Relaxed structures from a DFT study of a free-standing 1.77 nm thick (110) film of Cu (Fm-3m); 14 atomic layers

They can include metastable forms, forms that only their symmetry keeps from distorting, and reference structures, such as a clean host or a free molecule. Many lattices were held, and may come from another functional.

A film (14 Cu atoms), relaxed in PBEsol:
14
Lattice="2.5284 0 0 0 3.5756 0 0 0 31.4" pbc="T T F"
Cu 1.264 1.788 7.566
Cu 0 0 8.701
Cu 1.264 1.788 10.015
Cu 0 0 11.258
Cu 1.264 1.788 12.536
Cu 0 0 13.793
Cu 1.264 1.788 15.069
Cu 0 0 16.331
Cu 1.264 1.788 17.607
Cu 0 0 18.864
Cu 1.264 1.788 20.142
Cu 0 0 21.385
Cu 1.264 1.788 22.699
Cu 0 0 23.834

A film (14 Cu atoms), relaxed in r2SCAN:
14
Lattice="2.5284 0 0 0 3.5756 0 0 0 31.4" pbc="T T F"
Cu 1.264 1.788 7.53
Cu 0 0 8.671
Cu 1.264 1.788 9.993
Cu 0 0 11.243
Cu 1.264 1.788 12.524
Cu 0 0 13.787
Cu 1.264 1.788 15.068
Cu 0 0 16.332
Cu 1.264 1.788 17.613
Cu 0 0 18.876
Cu 1.264 1.788 20.157
Cu 0 0 21.407
Cu 1.264 1.788 22.729
Cu 0 0 23.87
